Relaxed structures: I-42d SiO2(110) on I-42d CuGaSe2(101)

4 cells of SiO2(110) on 3 of CuGaSe2(101), with [1-10] along [11-1]; the film is strained by +4.8% and −1.7% in the plane and −2.5% along its normal. The learned potential PET-MAD placed the film on the substrate, for up to three pairs of terminations. DFT then relaxed up to 6 Å on each side of the interface, with the rest of the substrate held and the rest of the film rigid, and the same atoms of each slab alone.

The interface (30 Cu, 30 Ga, 88 O, 60 Se and 44 Si atoms), relaxed in r2SCAN+rVV10:
252
Lattice="-2.7971 6.1885 0 -13.9858 -6.1885 0 0 0 57.6" pbc="T T F"
Se -12.968 1.667 7.215
Se -7.374 1.667 7.215
Se -1.78 1.667 7.215
Cu -14.066 -5.806 7.905
Cu -11.269 0.382 7.905
Cu -5.675 0.382 7.905
Cu -14.308 -3.24 8.501
Cu -8.714 -3.24 8.501
Cu -5.917 2.949 8.501
Se -15.28 -0.962 8.798
Se -9.686 -0.962 8.798
Se -4.092 -0.962 8.798
Ga -13.901 1.01 9.306
Ga -8.307 1.01 9.306
Ga -2.712 1.01 9.306
Se -12.566 -3.348 10.051
Se -9.768 2.841 10.051
Se -4.174 2.84 10.051
Ga -11.184 -1.436 10.648
Ga -5.59 -1.436 10.648
Ga -2.793 4.752 10.648
Se -12.591 0.419 11.286
Se -6.996 0.419 11.286
Se -1.402 0.419 11.286
Cu -13.991 -3.923 11.89
Cu -11.194 2.265 11.89
Cu -5.6 2.265 11.89
Se -15.363 -2.063 12.513
Se -9.768 -2.063 12.513
Se -6.971 4.126 12.513
Cu -13.986 -0.2 13.137
Cu -8.392 -0.199 13.137
Cu -2.797 -0.199 13.137
Se -12.587 -4.535 13.742
Se -9.79 1.654 13.742
Se -4.196 1.654 13.742
Ga -11.189 -2.662 14.385
Ga -8.392 3.527 14.385
Ga -2.797 3.527 14.385
Se -12.609 -0.798 15.008
Se -7.015 -0.798 15.008
Se -4.217 5.39 15.008
Ga -13.986 -5.124 15.632
Ga -11.189 1.065 15.632
Ga -5.594 1.065 15.632
Se -9.79 -3.251 16.275
Se -6.993 2.938 16.275
Se -1.399 2.938 16.275
Cu -13.986 -1.397 16.88
Cu -8.392 -1.397 16.88
Cu -5.594 4.791 16.88
Se -15.363 0.466 17.504
Se -9.768 0.466 17.504
Se -4.174 0.466 17.504
Cu -11.189 -3.859 18.127
Cu -8.392 2.329 18.127
Cu -2.797 2.329 18.127
Se -12.587 -2.006 18.732
Se -6.993 -2.006 18.732
Se -4.196 4.183 18.732
Ga -11.189 -0.133 19.375
Ga -5.594 -0.133 19.375
Ga -2.797 6.055 19.375
Se -12.609 1.73 19.999
Se -7.014 1.73 19.999
Se -1.42 1.73 19.999
Ga -13.986 -2.595 20.622
Ga -8.392 -2.595 20.622
Ga -5.594 3.593 20.622
Se -15.384 -0.722 21.265
Se -9.79 -0.722 21.265
Se -4.196 -0.722 21.265
Cu -13.986 1.131 21.87
Cu -8.392 1.131 21.87
Cu -2.797 1.131 21.87
Se -12.566 -3.194 22.494
Se -9.768 2.994 22.494
Se -4.174 2.994 22.494
Cu -11.189 -1.331 23.118
Cu -5.594 -1.331 23.118
Cu -2.797 4.858 23.118
Se -12.587 0.523 23.722
Se -6.993 0.523 23.722
Se -1.399 0.523 23.722
Ga -13.986 -3.793 24.365
Ga -11.189 2.396 24.365
Ga -5.594 2.396 24.365
Se -15.406 -1.93 24.989
Se -9.812 -1.93 24.989
Se -7.014 4.259 24.989
Ga -13.986 -0.066 25.613
Ga -8.392 -0.066 25.613
Ga -2.797 -0.066 25.613
Se -12.61 -4.404 26.244
Se -9.79 1.8 26.255
Se -4.19 1.804 26.276
Cu -11.287 -2.501 26.789
Cu -8.367 3.625 26.878
Cu -2.808 3.677 26.854
Se -12.608 -0.657 27.518
Se -6.926 -0.673 27.468
Se -4.183 5.544 27.475
Cu -13.947 -4.994 28.145
Cu -11.181 1.174 28.098
Cu -5.457 1.121 28.211
Se -15.292 -3.052 28.64
Se -9.834 -3.146 28.556
Se -6.967 2.938 28.716
Ga -8.445 -1.305 29.228
Ga -5.684 4.909 29.268
Ga -14.014 -1.111 29.478
Se -9.899 0.454 29.971
Se -12.69 -5.498 30.1
Se -4.192 0.497 30.168
Ga -11.073 -3.777 30.502
Ga -2.55 2.215 30.464
Ga -8.216 2.014 30.57
Se -3.934 4.31 30.854
Se -7.233 -2.263 31.105
Se -12.698 -1.714 31.472
O -12.648 1.671 31.633
O -1.271 1.851 31.689
O -7.23 1.057 31.804
Si -7.245 -0.4 32.484
Si -12.449 0.417 32.594
Si -4.707 4.573 32.981
Si -0.808 1.351 33.128
O -11 0.437 33.3
O -6.299 4.422 33.266
O -13.188 -4.646 33.385
O -5.946 -0.696 33.382
O -8.582 -0.643 33.377
O -1.313 -0.184 33.41
O -13.609 0.44 33.742
O -3.942 3.344 33.695
Si -4.713 -1.249 34.242
Si -9.747 0.06 34.25
O -1.536 2.225 34.269
Si -11.922 -4.75 34.397
O -11.225 -3.338 34.823
Si -2.735 3.153 34.752
O -9.116 1.403 34.895
O -4.147 0.055 34.994
O -2.153 4.617 35.039
O -8.023 3.778 35.261
O -10.276 -0.946 35.398
O -12.45 -5.401 35.782
Si -10.615 -2.403 36.018
Si -8.441 2.377 35.994
O -3.38 2.417 36.041
Si -15.491 -0.733 36.242
Si -3.593 0.829 36.279
O -9.24 -3.007 36.637
O -14.102 -1.42 36.645
O -2.187 0.117 36.626
O -7.08 1.718 36.596
O -11.697 -2.245 37.224
O -9.531 2.536 37.199
O -4.703 0.73 37.444
O -2.563 5.448 37.455
Si -8.115 -3.047 37.821
Si -13.01 -1.5 37.821
Si -1.122 0.047 37.821
Si -6.017 1.594 37.821
O -7.733 -1.546 38.288
O -12.629 0.001 38.288
O -0.741 1.548 38.288
O -5.636 3.095 38.288
O -8.782 -3.868 39.044
O -13.677 -2.321 39.044
O -1.789 -0.774 39.044
O -6.684 0.773 39.044
Si -14.058 -3.821 39.511
Si -7.066 -0.727 39.511
Si -11.96 0.82 39.511
Si -4.968 3.915 39.511
O -12.696 -4.548 39.992
O -5.703 -1.454 39.992
O -10.598 0.093 39.992
O -3.605 3.188 39.992
O -8.149 -0.677 40.71
O -13.044 0.87 40.71
O -1.156 2.417 40.71
O -6.051 3.964 40.71
Si -11.611 -4.594 41.191
Si -4.619 -1.5 41.191
Si -9.514 0.047 41.191
Si -2.521 3.141 41.191
O -11.23 -3.094 41.657
O -4.237 0.001 41.657
O -9.132 1.548 41.657
O -2.139 4.642 41.657
O -12.278 -5.415 42.414
O -5.285 -2.321 42.414
O -10.18 -0.774 42.414
O -3.187 2.32 42.414
Si -10.562 -2.274 42.881
Si -15.457 -0.727 42.881
Si -3.569 0.82 42.881
Si -8.464 2.367 42.881
O -9.2 -3.001 43.362
O -14.095 -1.454 43.362
O -2.207 0.093 43.362
O -7.102 1.64 43.362
O -11.645 -2.224 44.08
O -4.652 0.87 44.08
O -9.547 2.417 44.08
O -2.555 5.511 44.08
Si -8.115 -3.047 44.56
Si -13.01 -1.5 44.56
Si -1.122 0.047 44.56
Si -6.017 1.594 44.56
O -7.733 -1.546 45.027
O -12.629 0.001 45.027
O -0.741 1.548 45.027
O -5.636 3.095 45.027
O -8.764 -3.873 45.791
O -13.659 -2.326 45.791
O -1.772 -0.779 45.791
O -6.667 0.768 45.791
Si -14.1 -3.809 46.264
Si -7.107 -0.715 46.264
Si -12.002 0.832 46.264
Si -5.01 3.927 46.264
O -12.803 -4.582 46.834
O -5.811 -1.488 46.834
O -10.706 0.059 46.834
O -3.713 3.153 46.834
O -8.219 -0.604 47.421
O -13.114 0.943 47.421
O -1.226 2.491 47.421
O -6.121 4.038 47.421
Si -11.702 -4.664 48.005
Si -4.709 -1.57 48.005
Si -9.604 -0.023 48.005
Si -2.611 3.071 48.005
O -11.433 -3.174 48.591
O -4.44 -0.079 48.591
O -9.335 1.468 48.591
O -2.342 4.562 48.591
O -10.116 -1.02 49.168
O -15.011 0.527 49.168
O -3.123 2.074 49.168
O -8.018 3.621 49.168
Si -10.227 -2.585 49.491
Si -15.122 -1.037 49.491
Si -3.234 0.51 49.491
Si -8.129 2.057 49.491
O -9.315 -3.409 50.368
O -14.21 -1.861 50.368
O -2.322 -0.314 50.368
O -7.217 1.233 50.368

The strained slab of I-42d SiO2(110) alone (88 O and 44 Si atoms), relaxed in r2SCAN+rVV10:
132
Lattice="-2.7971 6.1885 0 -13.9858 -6.1885 0 0 0 33.6" pbc="T T F"
O -5.79 3.508 7.33
O -12.809 0.546 7.378
Si -12.448 -0.016 8.738
Si -5.443 3.043 8.729
O -13.004 -1.668 8.98
O -6.031 1.419 9.054
Si -13.665 -3.037 9.235
O -10.855 0.017 9.245
O -3.851 3.097 9.242
O -12.773 -4.337 9.33
O -5.787 -1.251 9.33
Si -6.69 0.043 9.26
O -15.192 -3.34 9.49
O -8.216 -0.272 9.505
O -6.204 3.743 10.034
O -13.218 0.609 10.078
Si -9.653 0.124 10.27
Si -2.647 3.219 10.264
Si -11.636 -4.662 10.488
Si -4.634 -1.563 10.477
O -11.18 -3.175 10.924
O -4.189 -0.076 10.922
O -9.246 1.566 10.901
O -2.252 4.66 10.902
O -9.981 -0.861 11.518
O -2.966 2.227 11.509
O -12.449 -5.396 11.69
O -5.431 -2.31 11.681
Si -10.512 -2.279 12.08
Si -15.522 -0.744 12.128
Si -3.514 0.817 12.076
Si -8.525 2.348 12.125
O -9.19 -3.038 12.6
O -14.121 -1.447 12.584
O -2.198 0.051 12.601
O -7.129 1.64 12.585
O -4.635 0.95 13.245
O -11.631 -2.153 13.25
O -9.559 2.372 13.364
O -2.568 5.46 13.368
Si -8.12 -3.051 13.792
Si -13.015 -1.504 13.792
Si -1.127 0.043 13.792
Si -6.022 1.59 13.792
O -7.738 -1.55 14.259
O -12.633 -0.003 14.259
O -0.745 1.544 14.259
O -5.64 3.091 14.259
O -8.787 -3.872 15.015
O -13.682 -2.325 15.015
O -1.794 -0.778 15.015
O -6.689 0.769 15.015
Si -14.063 -3.825 15.482
Si -7.07 -0.73 15.482
Si -11.965 0.817 15.482
Si -4.972 3.911 15.482
O -12.701 -4.552 15.963
O -5.708 -1.457 15.963
O -10.603 0.09 15.963
O -3.61 3.184 15.963
O -8.154 -0.681 16.682
O -13.049 0.866 16.682
O -1.161 2.413 16.682
O -6.056 3.96 16.682
Si -11.616 -4.598 17.162
Si -4.623 -1.504 17.162
Si -9.518 0.043 17.162
Si -2.525 3.138 17.162
O -11.235 -3.097 17.629
O -4.242 -0.003 17.629
O -9.137 1.544 17.629
O -2.144 4.638 17.629
O -12.283 -5.419 18.385
O -5.29 -2.325 18.385
O -10.185 -0.778 18.385
O -3.192 2.317 18.385
Si -10.567 -2.277 18.852
Si -15.462 -0.73 18.852
Si -3.574 0.817 18.852
Si -8.469 2.364 18.852
O -9.204 -3.004 19.333
O -14.1 -1.457 19.333
O -2.212 0.09 19.333
O -7.107 1.637 19.333
O -11.65 -2.228 20.052
O -4.657 0.866 20.052
O -9.552 2.413 20.052
O -2.559 5.508 20.052
Si -8.12 -3.051 20.532
Si -13.015 -1.504 20.532
Si -1.127 0.043 20.532
Si -6.022 1.59 20.532
O -7.738 -1.55 20.998
O -12.633 -0.003 20.998
O -0.745 1.544 20.998
O -5.64 3.091 20.998
O -8.769 -3.877 21.762
O -13.664 -2.33 21.762
O -1.776 -0.783 21.762
O -6.671 0.764 21.762
Si -14.105 -3.813 22.235
Si -7.112 -0.718 22.235
Si -12.007 0.829 22.235
Si -5.014 3.923 22.235
O -12.808 -4.586 22.805
O -5.815 -1.492 22.805
O -10.71 0.055 22.805
O -3.717 3.15 22.805
O -8.224 -0.607 23.393
O -13.119 0.94 23.393
O -1.231 2.487 23.393
O -6.126 4.034 23.393
Si -11.707 -4.668 23.977
Si -4.714 -1.574 23.977
Si -9.609 -0.027 23.977
Si -2.616 3.067 23.977
O -11.438 -3.177 24.562
O -4.445 -0.083 24.562
O -9.34 1.464 24.562
O -2.347 4.558 24.562
O -10.121 -1.024 25.139
O -15.016 0.523 25.139
O -3.128 2.07 25.139
O -8.023 3.618 25.139
Si -10.232 -2.588 25.462
Si -15.127 -1.041 25.462
Si -3.239 0.506 25.462
Si -8.134 2.053 25.462
O -9.32 -3.412 26.339
O -14.215 -1.865 26.339
O -2.327 -0.318 26.339
O -7.222 1.229 26.339

The interface (30 Cu, 30 Ga, 88 O, 60 Se and 44 Si atoms), relaxed in r2SCAN+rVV10:
252
Lattice="-2.7971 6.1885 0 -13.9858 -6.1885 0 0 0 57.6" pbc="T T F"
Se -15.368 -0.883 7.271
Se -9.774 -0.883 7.271
Se -4.179 -0.883 7.271
Se -12.672 -3.274 8.282
Se -9.874 2.914 8.282
Se -4.28 2.914 8.282
Ga -14.379 0.838 8.459
Ga -8.784 0.838 8.459
Ga -3.19 0.838 8.459
Ga -11.201 -1.532 9.056
Ga -5.606 -1.532 9.056
Ga -2.809 4.657 9.056
Se -12.502 0.423 9.835
Se -6.907 0.423 9.835
Se -1.313 0.423 9.835
Cu -13.873 -3.852 10.275
Cu -11.076 2.336 10.275
Cu -5.482 2.336 10.275
Se -15.382 -2.083 10.972
Se -9.787 -2.083 10.972
Se -6.99 4.105 10.972
Cu -14.018 -0.21 11.588
Cu -8.424 -0.21 11.588
Cu -2.829 -0.21 11.588
Se -12.592 -4.522 12.206
Se -9.795 1.666 12.206
Se -4.201 1.666 12.206
Ga -11.189 -2.662 12.847
Ga -8.392 3.527 12.847
Ga -2.797 3.527 12.847
Se -12.609 -0.798 13.471
Se -7.015 -0.798 13.471
Se -4.217 5.39 13.471
Ga -13.986 -5.124 14.095
Ga -11.189 1.065 14.095
Ga -5.594 1.065 14.095
Se -9.79 -3.251 14.738
Se -6.993 2.938 14.738
Se -1.399 2.938 14.738
Cu -13.986 -1.397 15.342
Cu -8.392 -1.397 15.342
Cu -5.594 4.791 15.342
Se -15.363 0.466 15.966
Se -9.768 0.466 15.966
Se -4.174 0.466 15.966
Cu -11.189 -3.859 16.59
Cu -8.392 2.329 16.59
Cu -2.797 2.329 16.59
Se -12.587 -2.006 17.194
Se -6.993 -2.006 17.194
Se -4.196 4.183 17.194
Ga -11.189 -0.133 17.837
Ga -5.594 -0.133 17.837
Ga -2.797 6.055 17.837
Se -12.609 1.73 18.461
Se -7.014 1.73 18.461
Se -1.42 1.73 18.461
Ga -13.986 -2.595 19.085
Ga -8.392 -2.595 19.085
Ga -5.594 3.593 19.085
Se -15.384 -0.722 19.728
Se -9.79 -0.722 19.728
Se -4.196 -0.722 19.728
Cu -13.986 1.131 20.333
Cu -8.392 1.131 20.333
Cu -2.797 1.131 20.333
Se -12.566 -3.194 20.956
Se -9.768 2.994 20.956
Se -4.174 2.994 20.956
Cu -11.189 -1.331 21.58
Cu -5.594 -1.331 21.58
Cu -2.797 4.858 21.58
Se -12.587 0.523 22.185
Se -6.993 0.523 22.185
Se -1.399 0.523 22.185
Ga -13.986 -3.793 22.828
Ga -11.189 2.396 22.828
Ga -5.594 2.396 22.828
Se -15.406 -1.93 23.451
Se -9.812 -1.93 23.451
Se -7.014 4.259 23.451
Ga -13.986 -0.066 24.075
Ga -8.392 -0.066 24.075
Ga -2.797 -0.066 24.075
Se -12.587 -4.382 24.718
Se -9.79 1.806 24.718
Se -4.196 1.806 24.718
Cu -11.189 -2.529 25.323
Cu -8.392 3.66 25.323
Cu -2.797 3.66 25.323
Se -12.566 -0.665 25.947
Se -6.971 -0.665 25.947
Se -4.174 5.523 25.947
Cu -13.99 -4.99 26.563
Cu -11.152 1.148 26.587
Cu -5.587 1.203 26.573
Se -9.75 -3.176 27.112
Se -1.4 3.042 27.194
Se -6.983 3.059 27.164
Ga -8.377 -1.311 27.795
Ga -14.034 -1.239 27.802
Ga -2.8 -1.214 27.829
Se -4.169 0.706 28.444
Se -12.668 -5.567 28.459
Se -9.824 0.519 28.501
Ga -11.167 -3.756 28.986
Ga -8.371 2.399 29.035
Ga -2.747 2.563 29.181
Se -12.489 -1.817 29.612
Se -6.865 -1.839 29.638
Se -4.087 4.521 29.651
Cu -5.34 -0.101 30.328
Cu -10.433 -0.581 30.453
Cu -13.938 -5.806 30.601
Cu -13.905 -3.304 30.572
Cu -5.931 3.538 30.606
Cu -8.697 -2.552 30.726
Se -12.759 1.6 30.912
Se -7.079 1.568 30.948
O -3.996 -1.057 31.411
Se -1.791 1.919 31.403
O -15.563 -0.89 31.493
O -10.084 -1.599 32.02
Si -10.463 -3.053 32.569
Si -15.639 -2.029 32.552
Si -4.05 -1.198 32.988
Si -8.078 2.099 33.002
O -11.98 -3.23 33.123
O -9.7 1.944 33.082
O -7.481 3.532 33.43
O -14.352 -2.164 33.527
O -5.11 -0.122 33.539
O -2.996 4.133 33.474
O -9.444 -3.551 33.727
O -2.595 -0.931 33.678
O -7.474 0.959 33.965
Si -12.969 -2.578 34.238
Si -10.786 2.255 34.284
Si -3.965 5.045 34.405
Si -6.03 0.614 34.604
O -0.386 0.224 34.812
O -12.206 -1.29 34.851
O -7.351 -2.63 34.983
O -5.271 1.982 34.972
O -11.025 1.035 35.321
O -13.316 -3.629 35.412
O -4.262 4.276 35.798
O -6.321 -0.324 35.883
Si -13.701 -5.083 36.008
Si -11.528 -0.363 35.986
Si -6.669 -1.867 36.214
Si -4.588 2.754 36.202
O -10.184 -1.063 36.573
O -15.13 0.459 36.598
O -3.215 2.02 36.602
O -8.082 3.571 36.579
O -12.63 -0.198 37.178
O -0.787 1.248 37.222
O -7.745 -1.9 37.415
O -5.655 2.74 37.411
Si -9.115 -1.124 37.785
Si -14.01 0.423 37.785
Si -2.122 1.97 37.785
Si -7.017 3.517 37.785
O -10.832 -4.264 38.252
O -3.839 -1.17 38.252
O -8.734 0.377 38.252
O -1.741 3.471 38.252
O -9.782 -1.945 39.009
O -14.677 -0.398 39.009
O -2.789 1.149 39.009
O -7.684 2.696 39.009
Si -10.164 -3.445 39.475
Si -15.059 -1.898 39.475
Si -3.171 -0.35 39.475
Si -8.066 1.197 39.475
O -13.696 -2.625 39.956
O -6.704 0.47 39.956
O -11.599 2.017 39.956
O -4.606 5.111 39.956
O -11.247 -3.395 40.675
O -4.254 -0.301 40.675
O -9.149 1.246 40.675
O -2.156 4.34 40.675
Si -12.612 -2.671 41.155
Si -5.619 0.423 41.155
Si -10.514 1.97 41.155
Si -3.521 5.064 41.155
O -7.335 -2.717 41.622
O -12.23 -1.17 41.622
O -0.342 0.377 41.622
O -5.237 1.924 41.622
O -13.278 -3.492 42.379
O -6.285 -0.398 42.379
O -11.181 1.149 42.379
O -4.188 4.244 42.379
Si -13.66 -4.992 42.845
Si -6.667 -1.898 42.845
Si -11.562 -0.35 42.845
Si -4.569 2.744 42.845
O -10.2 -1.078 43.326
O -15.095 0.47 43.326
O -3.207 2.017 43.326
O -8.102 3.564 43.326
O -7.751 -1.848 44.045
O -12.646 -0.301 44.045
O -0.758 1.246 44.045
O -5.653 2.793 44.045
Si -9.115 -1.124 44.525
Si -14.01 0.423 44.525
Si -2.122 1.97 44.525
Si -7.017 3.517 44.525
O -10.832 -4.264 44.992
O -3.839 -1.17 44.992
O -8.734 0.377 44.992
O -1.741 3.471 44.992
O -9.765 -1.95 45.755
O -14.66 -0.403 45.755
O -2.772 1.144 45.755
O -7.667 2.691 45.755
Si -10.206 -3.433 46.228
Si -15.101 -1.886 46.228
Si -3.213 -0.339 46.228
Si -8.108 1.209 46.228
O -13.804 -2.659 46.798
O -6.811 0.435 46.798
O -11.706 1.982 46.798
O -4.713 5.077 46.798
O -11.317 -3.322 47.386
O -4.324 -0.227 47.386
O -9.219 1.32 47.386
O -2.227 4.414 47.386
Si -12.702 -2.741 47.97
Si -5.709 0.353 47.97
Si -10.604 1.9 47.97
Si -3.611 4.994 47.97
O -7.539 -2.797 48.556
O -12.434 -1.25 48.556
O -0.546 0.297 48.556
O -5.441 1.844 48.556
O -13.215 -3.738 49.132
O -6.222 -0.644 49.132
O -11.117 0.903 49.132
O -4.124 3.997 49.132
Si -13.325 -5.303 49.455
Si -6.332 -2.208 49.455
Si -11.227 -0.661 49.455
Si -4.234 2.433 49.455
O -10.315 -1.485 50.333
O -15.21 0.062 50.333
O -3.323 1.609 50.333
O -8.217 3.156 50.333
